Relaxed structures: Pmn21 AgCu2PS4(110) on I4/mmm Ca4As2O(001)

2 cells of AgCu2PS4(110) on 6 of Ca4As2O(001), with [001] along [1-10]; the film is strained by +4.2% and −2.1% in the plane and −0.7% along its normal. The learned potential PET-MAD placed the film on the substrate, for up to three pairs of terminations. DFT then relaxed up to 6 Å on each side of the interface, with the rest of the substrate held and the rest of the film rigid, and the same atoms of each slab alone.

The interface (16 Ag, 36 As, 72 Ca, 32 Cu, 18 O, 16 P and 64 S atoms), relaxed in r2SCAN+rVV10:
254
Lattice="4.5304 4.5304 0 -13.591 13.591 0 0 0 53.76" pbc="T T F"
Ca 0.002 0.004 6.547
Ca -4.529 4.535 6.547
Ca 0.002 4.535 6.547
Ca -9.059 9.065 6.547
Ca -4.529 9.065 6.547
Ca -9.059 13.595 6.547
As 2.263 2.263 6.953
As -2.267 6.793 6.953
As 2.263 6.793 6.953
As -6.798 11.324 6.953
As -2.267 11.324 6.953
As -6.798 15.854 6.953
O -0.001 4.529 9.018
O 4.53 4.529 9.018
O -4.531 9.06 9.018
O -0.001 9.06 9.018
O -9.061 13.59 9.018
O -4.531 13.59 9.018
Ca -0.003 2.265 9.068
Ca -2.268 4.53 9.065
Ca 2.263 4.53 9.065
Ca -4.533 6.796 9.068
Ca -0.003 6.795 9.068
Ca -6.798 9.061 9.065
Ca -2.268 9.061 9.065
Ca -9.063 11.326 9.068
Ca -4.533 11.326 9.068
Ca -11.329 13.591 9.065
Ca -6.798 13.591 9.065
Ca -9.063 15.856 9.068
As -2.265 2.265 11.166
As 2.265 2.265 11.166
As -6.796 6.796 11.166
As -2.265 6.795 11.166
As -11.326 11.326 11.166
As -6.795 11.326 11.166
Ca 0 0 11.695
Ca -4.53 4.53 11.695
Ca 0 4.53 11.695
Ca -9.061 9.061 11.695
Ca -4.53 9.061 11.695
Ca -9.061 13.591 11.695
Ca -2.265 2.265 14.11
Ca 2.265 2.265 14.11
Ca -6.795 6.795 14.11
Ca -2.265 6.795 14.11
Ca -11.326 11.326 14.11
Ca -6.795 11.326 14.11
As 0 0 14.64
As -4.53 4.53 14.64
As 0 4.53 14.64
As -9.061 9.061 14.64
As -4.53 9.061 14.64
As -9.061 13.591 14.64
O -2.265 2.265 16.742
Ca 0 2.265 16.742
O 2.265 2.265 16.742
Ca -2.265 4.53 16.742
Ca 2.265 4.53 16.742
O -6.795 6.795 16.742
Ca -4.53 6.796 16.742
O -2.265 6.795 16.742
Ca 0 6.795 16.742
Ca -6.795 9.061 16.742
Ca -2.265 9.061 16.742
O -11.326 11.326 16.742
Ca -9.061 11.326 16.742
O -6.795 11.326 16.742
Ca -4.53 11.326 16.742
Ca -11.326 13.591 16.742
Ca -6.795 13.591 16.742
Ca -9.061 15.856 16.742
As 0 0 18.845
As -4.53 4.53 18.845
As 0 4.53 18.845
As -9.061 9.061 18.845
As -4.53 9.061 18.845
As -9.061 13.591 18.845
Ca -2.265 2.265 19.374
Ca 2.265 2.265 19.374
Ca -6.795 6.795 19.374
Ca -2.265 6.795 19.374
Ca -11.326 11.326 19.374
Ca -6.795 11.326 19.374
Ca 0 0 21.79
Ca -4.53 4.53 21.79
Ca 0 4.53 21.79
Ca -9.061 9.061 21.79
Ca -4.53 9.061 21.79
Ca -9.061 13.591 21.79
As -2.265 2.265 22.319
As 2.265 2.265 22.319
As -6.795 6.795 22.319
As -2.265 6.795 22.319
As -11.326 11.326 22.319
As -6.795 11.326 22.319
O 0.009 4.553 24.18
Ca -0.039 2.316 24.382
O -4.504 4.533 24.366
Ca -2.226 4.553 24.386
Ca 2.243 4.579 24.369
Ca -4.479 6.766 24.354
Ca 0.029 6.796 24.387
Ca -6.796 9.04 24.423
O -4.521 9.03 24.449
Ca -2.225 9.015 24.373
Ca -9.06 11.293 24.399
Ca -4.545 11.288 24.393
Ca -6.826 13.524 24.446
O -9.081 13.56 24.376
O -0.013 0.016 24.539
O -4.534 13.545 24.499
Ca -11.341 13.608 24.459
Ca -9.078 15.844 24.526
As 2.134 2.401 26.41
As -2.231 11.267 26.413
As -2.296 2.375 26.493
As -2.18 6.787 26.471
As -6.702 15.739 26.461
As -6.794 11.228 26.57
Ca -4.425 8.932 26.892
Ca -4.386 4.511 26.991
Ca -4.488 13.422 27.049
Ca -0.243 0.308 27.084
Ca -0.013 4.706 27.301
Ca -9.062 13.127 27.372
Cu 2.313 2.55 28.712
Ag -7.728 15.722 28.665
Ag -2.218 10.328 28.788
S -11.254 14.015 29.232
S -4.69 7.388 29.298
S 2.525 4.573 29.405
S -4.476 11.389 29.578
Cu -5.399 9.396 29.973
S -2.454 5.133 30.32
S -9.223 11.884 30.478
S -1.753 8.586 30.613
P -3.233 7.02 30.707
S -0.373 2.481 30.908
Cu 0.442 8.246 30.878
P -10.087 13.725 30.855
S -8.631 15.31 30.87
Cu -6.385 15.003 30.957
S -7.325 9.351 31.089
P 2.766 5.532 31.24
P -4.1 12.284 31.394
S 0.824 6.218 31.696
Cu -0.764 4.535 31.849
S -5.978 13.036 31.909
Cu -7.569 11.437 32
S -4.233 6.96 32.545
Cu -1.383 9.889 32.481
S -11.121 13.789 32.629
Cu -8.301 16.794 32.602
Ag 1.337 2.613 32.788
S 3.26 4.259 32.836
Ag -5.375 9.281 32.843
S -3.464 10.98 32.87
S -1.728 4.731 33.943
Ag 1.023 7.488 33.892
S -8.565 11.566 34.012
Ag -5.78 14.36 34.053
Cu -2.784 6.714 34.303
S -1.327 8.493 34.343
Cu -9.6 13.561 34.33
S -8.123 15.289 34.343
Cu 3.238 5.2 34.936
Cu -3.557 11.996 34.936
S 0.295 2.334 35.162
S -6.501 9.13 35.162
P -0.457 4.239 35.515
P -7.253 11.034 35.515
S 1.089 5.618 35.684
S -5.707 12.413 35.684
S -4.423 6.599 35.947
S -11.219 13.395 35.947
P -1.246 9.559 36.122
P -8.041 16.355 36.122
S -3.149 10.309 36.47
S -9.944 17.105 36.47
Cu -4.804 8.731 36.711
Cu -11.6 15.526 36.711
S -1.517 4.137 37.298
Cu 1.247 7.2 37.343
S -8.312 10.933 37.298
Cu -5.549 13.996 37.343
Ag -2.547 6.479 37.685
S -0.749 8.262 37.661
Ag -9.343 13.275 37.685
S -7.544 15.058 37.661
Ag 3.759 4.736 38.72
Ag -3.037 11.531 38.72
S 0.996 2.008 38.766
S -5.8 8.804 38.766
Cu -0.061 3.991 39.092
S 1.419 5.747 39.13
Cu -6.856 10.786 39.092
S -5.376 12.542 39.13
Cu -0.811 9.249 39.722
Cu -7.606 16.045 39.722
S -3.754 6.383 39.949
S -10.55 13.179 39.949
P -4.506 8.288 40.301
P -11.302 15.084 40.301
S -2.96 9.667 40.47
S -9.756 16.462 40.47
S -1.676 3.853 40.734
S -8.472 10.648 40.734
P 1.501 6.813 40.908
P -5.295 13.608 40.908
S -0.402 7.563 41.257
S -7.198 14.358 41.257
Cu -2.058 5.984 41.497
Cu -8.853 12.78 41.497
S 1.23 1.391 42.084
Cu 3.993 4.454 42.129
S -5.566 8.186 42.084
Cu -2.802 11.249 42.129
Ag 0.251 3.738 42.413
S 2.015 5.52 42.437
Ag -6.544 10.533 42.413
S -4.781 12.316 42.437
S -3.082 6.13 43.525
Ag -0.248 8.745 43.526
S -9.878 12.926 43.525
Ag -7.043 15.54 43.526
S -2.588 9.829 43.94
S -9.383 16.625 43.94
Cu -4.179 8.14 43.961
Cu -10.974 14.936 43.961
Cu 1.862 6.444 44.481
Cu -4.933 13.24 44.481
S -1.125 3.628 44.59
S -7.921 10.424 44.59
P -1.828 5.52 45.074
P -8.623 12.316 45.074
Cu 0.92 3.329 45.37
S -0.213 6.824 45.367
Cu -5.875 10.124 45.37
S -7.009 13.62 45.367
S 1.132 1.131 45.729
S -5.663 7.926 45.729
P -2.563 10.922 45.737
P -9.359 17.717 45.737
S 2.348 4.866 46.081
S -4.448 11.662 46.081
Cu -0.287 8.81 46.339
Cu -7.082 15.605 46.339
S -2.873 5.297 46.825
Ag -3.345 7.738 46.802
S -9.668 12.092 46.825
Ag -10.141 14.534 46.802
S -2.065 9.74 47.343
S -8.86 16.535 47.343

The strained slab of Pmn21 AgCu2PS4(110) alone (16 Ag, 32 Cu, 16 P and 64 S atoms), relaxed in r2SCAN+rVV10:
128
Lattice="4.5304 4.5304 0 -13.591 13.591 0 0 0 32" pbc="T T F"
S -4.33 7.446 6.88
S -11.126 14.241 6.881
S 2.588 4.379 7.368
Ag -1.781 10.662 7.391
S -4.207 11.174 7.368
Ag -8.576 17.457 7.394
Cu 1.543 2.456 7.858
Cu -5.252 9.251 7.858
S -2.393 5.053 8.151
S -9.189 11.849 8.151
P -3.159 6.929 8.49
S -1.623 8.383 8.506
P -9.955 13.724 8.49
S -8.419 15.177 8.507
Cu 0.576 8.146 8.787
Cu -6.219 14.94 8.784
S -0.427 2.496 8.858
S -7.222 9.291 8.858
P 2.793 5.404 9.133
P -4.003 12.199 9.134
S 0.898 6.116 9.6
S -5.897 12.911 9.6
Cu -0.794 4.586 9.735
Cu -7.59 11.381 9.734
S -4.248 6.918 10.286
Cu -1.378 9.85 10.261
S -11.044 13.712 10.286
Cu -8.175 16.646 10.262
Ag 1.474 2.467 10.674
S 3.386 4.149 10.686
Ag -5.321 9.263 10.674
S -3.408 10.944 10.686
S -1.743 4.729 11.78
Ag 1.034 7.491 11.75
S -8.539 11.524 11.78
Ag -5.761 14.286 11.75
Cu -2.812 6.729 12.072
S -1.309 8.459 12.132
Cu -9.608 13.524 12.072
S -8.105 15.255 12.132
Cu 3.256 5.166 12.725
Cu -3.54 11.962 12.725
S 0.312 2.3 12.951
S -6.483 9.096 12.951
P -0.439 4.205 13.304
P -7.235 11.001 13.304
S 1.107 5.584 13.473
S -5.689 12.379 13.473
S -4.405 6.566 13.736
S -11.201 13.361 13.736
P -1.228 9.525 13.911
P -8.024 16.321 13.911
S -3.131 10.275 14.259
S -9.927 17.071 14.259
Cu -4.786 8.697 14.499
Cu -11.582 15.493 14.499
S -1.499 4.103 15.086
Cu 1.265 7.166 15.132
S -8.295 10.899 15.086
Cu -5.531 13.962 15.132
Ag -2.53 6.445 15.474
S -0.731 8.228 15.45
Ag -9.325 13.241 15.474
S -7.526 15.024 15.45
Ag 3.776 4.702 16.509
Ag -3.019 11.498 16.509
S 1.014 1.974 16.555
S -5.782 8.77 16.555
Cu -0.043 3.957 16.881
S 1.437 5.713 16.919
Cu -6.838 10.752 16.881
S -5.358 12.508 16.919
Cu -0.793 9.215 17.511
Cu -7.589 16.011 17.511
S -3.737 6.349 17.737
S -10.532 13.145 17.737
P -4.488 8.254 18.09
P -11.284 15.05 18.09
S -2.942 9.633 18.259
S -9.738 16.428 18.259
S -1.659 3.819 18.522
S -8.454 10.614 18.522
P 1.518 6.779 18.697
P -5.277 13.574 18.697
S -0.384 7.529 19.045
S -7.18 14.324 19.045
Cu -2.04 5.95 19.286
Cu -8.835 12.746 19.286
S 1.247 1.357 19.873
Cu 4.011 4.42 19.918
S -5.548 8.152 19.873
Cu -2.784 11.215 19.918
Ag 0.269 3.704 20.202
S 2.032 5.486 20.226
Ag -6.527 10.499 20.202
S -4.763 12.282 20.226
S -3.065 6.096 21.314
Ag -0.23 8.711 21.315
S -9.86 12.892 21.314
Ag -7.026 15.507 21.315
S -2.57 9.795 21.729
S -9.366 16.591 21.729
Cu -4.161 8.107 21.75
Cu -10.956 14.902 21.75
Cu 1.88 6.411 22.27
Cu -4.915 13.206 22.27
S -1.108 3.595 22.378
S -7.903 10.39 22.378
P -1.81 5.486 22.863
P -8.606 12.282 22.863
Cu 0.938 3.295 23.159
S -0.195 6.79 23.156
Cu -5.858 10.09 23.159
S -6.991 13.586 23.156
S -5.645 7.892 23.517
P -2.545 10.888 23.526
S -12.441 14.688 23.517
P -9.341 17.683 23.526
S 2.366 4.832 23.87
S -4.43 11.628 23.87
Cu -0.269 8.776 24.127
Cu -7.065 15.571 24.127
S -2.855 5.263 24.614
Ag -3.328 7.704 24.591
S -9.651 12.058 24.614
Ag -10.123 14.5 24.591
S -2.047 9.706 25.132
S -8.842 16.501 25.132
